Relaxed surfaces of Ag2HgSnSe3S (Cm)

Miller indices refer to the conventional cell with roughly a = 8.5 Å, b = 8.6 Å, c = 7.5 Å, beta = 124.4°. A slab's termination, or an adsorbate's site, needn't be the most stable one. Unless it was free, the lattice is the bulk crystal's, which may come from another functional.

A (11-1) slab (16 Ag, 8 Hg, 8 S, 24 Se and 8 Sn atoms), relaxed in r2SCAN+rVV10 with the first 22 atoms held:
64
Lattice="7.382 0 0 2.6566 10.8591 0 0 0 35.6606" pbc="T T F"
Se 4.912 2.24 14.738
Se 2.55 7.67 14.738
Sn 6.07 4.462 15.234
Sn 3.707 9.892 15.234
Se 1.158 4.012 15.788
Se 6.177 9.442 15.788
Ag 4.797 0.646 16.872
Ag 2.434 6.075 16.872
Se 4.912 5.402 17.308
Se 9.932 10.831 17.308
Hg 0.996 2.352 17.83
Hg 6.015 7.781 17.83
S 3.428 1.669 18.67
S 8.448 7.099 18.67
Ag 4.797 3.638 19.305
Ag 2.434 9.068 19.305
Se 7.275 3.349 20.053
Se 4.912 8.778 20.053
Sn 3.413 0.141 20.55
Sn 8.432 5.571 20.55
Se 3.521 5.121 21.103
Se 8.54 10.55 21.103
S 3.889 4.898 8.015
S 8.881 10.059 7.967
Hg 4.169 0.23 8.541
Se 7.81 6.487 8.951
Ag 6.936 1.202 9.188
Ag 5.287 6.53 9.212
Se 2.226 1.531 9.297
Sn 3.681 3.657 9.945
Sn 8.853 8.512 9.948
Se 3.951 8.347 10.568
Se 6.078 2.98 10.742
Ag 7.354 5.362 11.23
Ag 5.098 10.663 11.316
Se 7.515 9.685 11.838
Se 2.385 4.416 12.005
Hg 6.071 1.082 12.622
Hg 3.737 6.627 12.596
S 1.135 0.555 13.345
S 6.147 5.989 13.345
Ag 2.457 2.599 13.925
Ag 7.467 8.034 13.935
Ag 7.052 1.798 22.224
Ag 4.773 7.195 22.205
Se 2.173 1.067 22.588
Se 7.264 6.496 22.634
Hg 3.398 3.362 23.072
Hg 8.466 8.812 23.088
S 5.767 2.873 24.046
S 3.492 8.233 24.075
Ag 4.604 10.375 24.786
Ag 6.761 5.071 24.861
Se 2.024 4.563 25.114
Se 7.213 10.007 25.12
Sn 3.434 6.564 25.857
Sn 5.642 1.347 25.958
Se 0.819 1.12 26.555
Ag 7.262 7.885 26.559
Ag 3.023 3.059 26.819
Se 5.615 6 26.953
Hg 2.893 9.721 27.377
Se 2.116 7.45 27.927
Se 4.634 1.793 28.17

A (20-1) slab (12 Ag, 6 Hg, 6 S, 18 Se and 6 Sn atoms), relaxed in r2SCAN+rVV10 with the first 24 atoms held:
48
Lattice="7.3941 0 0 -2.2077 13.849 0 0 0 26.8825" pbc="T T F"
Se 6.08 4.215 11.361
Se 1.279 11.14 11.361
S 1.283 0.889 11.548
S 3.876 7.814 11.548
Ag 6.302 1.589 11.7
Ag 3.699 5.344 11.7
Ag 1.501 8.514 11.7
Ag -1.102 12.269 11.7
Hg 0.015 5.137 13.444
Hg 2.608 12.061 13.444
Sn 2.415 1.675 13.54
Sn 5.008 8.599 13.54
Se 4.832 0.871 13.728
Se 2.511 4.22 13.728
Se 0.031 7.796 13.728
Se 5.104 11.144 13.728
Se 1.069 0.741 15.522
Se 3.662 7.665 15.522
S 6.259 4.34 15.709
S 1.458 11.264 15.709
Ag 6.082 1.87 15.861
Ag 3.884 5.039 15.861
Ag 1.281 8.795 15.861
Ag -0.917 11.964 15.861
Se 0.989 0.992 6.826
S 6.321 4.427 7.229
S 1.829 11.318 7.306
Ag -0.173 12.65 7.385
Ag 6.289 1.961 7.962
Ag 4.174 4.395 8.209
Ag 0.995 9.339 8.246
Hg 2.074 1.481 9.039
Se 5.199 11.664 9.213
Sn -0.079 5.107 9.28
Sn 2.65 12.192 9.406
Se 4.705 0.871 9.638
Se 2.26 4.212 9.736
Se -0.067 7.657 9.67
Hg 5.155 9.28 9.982
Hg 2.717 2.129 17.15
Hg 5.298 8.935 17.214
Sn 2.784 12.699 17.245
Sn -0.114 5.114 17.734
Se 4.925 11.392 17.942
Se 0.022 7.674 18.028
Se 2.351 4.584 18.05
Se 5.134 1.754 18.318
Se 5.704 3.865 19.376

A (11-2) slab (8 Ag, 4 Hg, 4 S, 12 Se and 4 Sn atoms), relaxed in r2SCAN+rVV10 with the first 12 atoms held:
32
Lattice="5.9213 0 0 2.8719 10.7793 0 0 0 27.3383" pbc="T T F"
Hg 7.181 7.769 11.227
Se 3.002 5.806 11.739
Ag 1.396 3.848 12.348
Se 2.778 1.579 12.387
Sn 4.252 10.271 12.934
Se 5.827 8.332 13.463
Ag 4.573 6.086 13.875
S 5.833 3.998 14.329
Hg 4.236 1.88 14.564
Se 2.928 10.696 15.077
Se 2.704 6.469 15.725
Ag 7.243 8.738 15.685
S 3.133 4.885 7.616
Se 3.113 0.784 7.785
Ag 7.378 6.429 8.173
Hg 1.753 2.729 8.625
Se 5.512 7.704 9.14
Ag 4.448 10.442 9.377
Sn 4.374 5.421 9.597
Ag 4.195 1.024 10.134
Se 5.736 3.334 10.234
S 2.77 9.974 11.029
Sn 1.303 4.402 16.268
Se 2.679 2.285 16.711
S 5.585 8.965 17.545
Ag 1.177 0.22 17.568
Hg 4.176 6.464 17.965
Ag 4.747 2.627 18.171
Se 6.078 4.796 18.504
Sn 7.591 9.228 18.795
Se 5.534 0.65 19.592
Se 2.744 7.353 19.964

A (31-1) slab (16 Ag, 8 Hg, 8 S, 24 Se and 8 Sn atoms), relaxed in r2SCAN+rVV10 with the first 26 atoms held:
64
Lattice="11.1793 0 0 -0.2319 14.7864 0 0 0 24.7102" pbc="T T F"
Ag 3.203 1.376 10.679
Ag 3.087 8.77 10.679
S 3.872 3.762 10.798
S 3.756 11.155 10.798
Hg 10.424 2.421 10.977
Hg 10.308 9.815 10.977
Se -0.049 4.929 11.582
Se -0.165 12.322 11.582
Ag 6.11 3.62 11.859
Ag 5.994 11.013 11.859
Se 7.247 6.019 11.964
Se 7.131 13.412 11.964
Sn 2.384 4.871 12.355
Sn 2.268 12.264 12.355
Se 3.022 7.299 12.828
Se 2.906 14.692 12.828
Ag 9.554 6.277 13.257
Ag 9.438 13.671 13.257
S 10.339 1.27 13.376
S 10.223 8.663 13.376
Hg 5.595 7.322 13.554
Hg 5.479 14.716 13.554
Se 6.418 2.437 14.159
Se 6.302 9.83 14.159
Ag 1.397 1.127 14.436
Ag 1.281 8.521 14.436
Se 1.364 4.832 7.369
Sn 10.945 2.776 7.67
Se 1.014 11.33 7.897
S 8.378 13.722 8.022
S 8.579 6.318 8.057
Ag 8.361 4.019 8.697
Se 4.673 0.057 8.756
Hg 3.363 5.443 8.825
Se 4.719 7.606 8.769
Hg 2.98 12.73 8.758
Ag 8.148 11.528 8.864
Ag 10.777 5.748 9.103
Se 0.863 9.261 9.066
Ag 10.645 13.329 9.154
Se 0.829 1.069 9.355
Sn 7.063 7.207 9.711
Sn 6.848 14.56 9.673
Se 7.764 2.209 10.293
Se 7.711 9.619 10.356
Se 2.175 11.016 14.596
Se 2.377 3.733 14.662
Sn 8.785 9.827 14.919
Sn 8.89 2.33 15.046
Ag 4.642 11.488 15.09
Ag 5.029 4.334 15.176
Se 9.272 4.822 15.412
Se 9.166 12.303 15.543
Hg 0.669 5.493 15.6
Hg 0.559 12.835 15.731
S 5.304 6.578 15.963
S 5.163 13.665 16.017
Ag 7.66 6.786 16.24
Ag 7.408 14.341 16.445
Sn 4.1 0.91 16.666
Se 1.626 0.149 16.908
Se 0.56 7.753 16.878
Se 9.434 8.403 17.09
Se 9.296 1.212 17.204

A (51-1) slab (14 Ag, 7 Hg, 7 S, 21 Se and 7 Sn atoms), relaxed in r2SCAN+rVV10 with the first 21 atoms held:
56
Lattice="11.1793 0 0 -4.9444 12.5616 0 0 0 24.8256" pbc="T T F"
S 0.682 11.824 10.491
Ag 0.013 9.464 10.863
Hg -3.946 10.548 10.94
Se 1.705 0.565 11.018
Se 9.001 1.71 11.168
Ag 2.92 11.902 11.558
Sn 4.138 0.667 11.786
Se 4.776 3.14 11.751
S 0.798 4.588 12.008
Ag 0.129 2.229 12.38
Hg 7.35 3.312 12.457
Se 8.056 5.89 12.535
Se 4.173 7.036 12.685
Ag 3.036 4.666 13.075
Sn -0.69 5.993 13.303
Se -0.052 8.466 13.268
S 7.148 9.914 13.525
Ag 6.48 7.554 13.897
Hg 2.521 8.638 13.974
Se 3.227 11.216 14.052
Se -0.656 12.362 14.202
Se -1.648 12.268 6.925
S 10.477 1.368 7.395
Sn -3.327 10.432 7.609
Se 6.666 2.695 7.729
Hg 5.308 0.609 8.229
Se 2.702 3.564 8.286
Ag 1.622 1.193 8.381
Ag 5.371 11.805 8.463
Se -1.564 5.141 8.577
Sn 9.01 2.694 8.78
S 5.543 6.533 8.899
Hg 1.018 5.204 9.21
Ag 5.001 4.166 9.309
Se 1.599 7.827 9.356
Se -2.311 9.015 9.613
Ag 7.805 6.543 9.919
Sn 3.966 7.751 10.21
Se 4.636 10.28 10.313
Ag 6.664 0.599 14.687
Ag -1.766 9.843 14.678
Sn 5.672 11.29 14.809
Se 0.004 1.254 14.919
Hg 2.573 1.633 14.998
S 7.335 2.853 15.052
Ag 9.664 3.347 15.492
Se 3.464 3.968 15.616
Se -0.411 5.606 15.88
Ag 2.314 6.168 16.109
Se 6.503 6.346 16.275
Hg -2.243 7.443 16.395
S 2.287 8.523 16.54
Ag 4.584 7.913 16.58
Sn 5.883 3.826 16.867
Se -2.702 9.902 17.199
Se 6.121 10.174 17.16

A (110) slab (16 Ag, 8 Hg, 8 S, 24 Se and 8 Sn atoms), relaxed in r2SCAN+rVV10 with the first 22 atoms held:
64
Lattice="7.347 0 0 -2.6692 10.8797 0 0 0 35.7214" pbc="T T F"
S 3.729 1.652 14.59
S -1.279 7.092 14.59
Sn 1.465 1.107 15.257
Sn 3.804 6.547 15.257
Se 0.099 3.135 15.995
Se 2.438 8.575 15.995
Ag 4.923 2.51 16.588
Ag -0.085 7.95 16.588
Se 4.033 4.927 17.241
Se -0.976 10.367 17.241
Hg 1.52 4.42 17.861
Hg 3.859 9.86 17.861
Se 5.107 1.065 18.748
Se 0.099 6.505 18.748
Ag 2.584 0.609 19.479
Ag 4.923 6.049 19.479
S 1.39 2.738 19.92
S 3.729 8.178 19.92
Sn 6.473 2.193 20.588
Sn 1.465 7.633 20.588
Se 5.107 4.221 21.325
Se 0.099 9.661 21.325
Se -0.023 10.234 7.708
Se 4.856 4.655 7.958
Hg 5.604 2.388 8.517
S 0.968 6.117 9.014
Ag -1.821 9.242 9.094
S 6.122 0.216 9.292
Ag 2.565 4.291 9.314
Sn 1.028 10.747 9.871
Sn -1.137 5.593 9.983
Se 2.559 2.072 10.664
Se 4.699 7.527 10.724
Ag 0.016 1.468 11.11
Ag 2.11 6.766 11.098
Se 6.379 3.842 11.865
Se 1.285 9.206 11.91
Hg 3.863 3.358 12.599
Hg -1.229 8.837 12.628
Se 0.063 0.084 13.379
Se 2.453 5.478 13.367
Ag -0.056 4.954 14.128
Ag 2.235 10.373 14.106
Ag 2.571 3.58 21.95
Ag 4.926 9.026 21.94
Se 6.705 0.569 22.572
Se 1.745 6.035 22.582
Hg 4.159 0.162 23.147
Hg -0.759 5.495 23.146
Se 5.082 7.5 24.037
Se 2.779 2.208 24.177
Ag 0.264 1.433 24.962
Ag 2.602 6.947 25.003
S 1.349 9.14 25.041
S -0.807 3.707 25.141
Sn 4.236 3.522 25.887
Sn -0.819 8.38 25.959
Ag 0.505 5.255 26.538
Ag 2.345 10.769 26.505
Se -2.326 10.417 26.773
Se 3.033 5.396 26.997
Hg 2.321 0.857 27.453
Se 4.494 1.922 27.979
Se -0.521 7.116 28.014
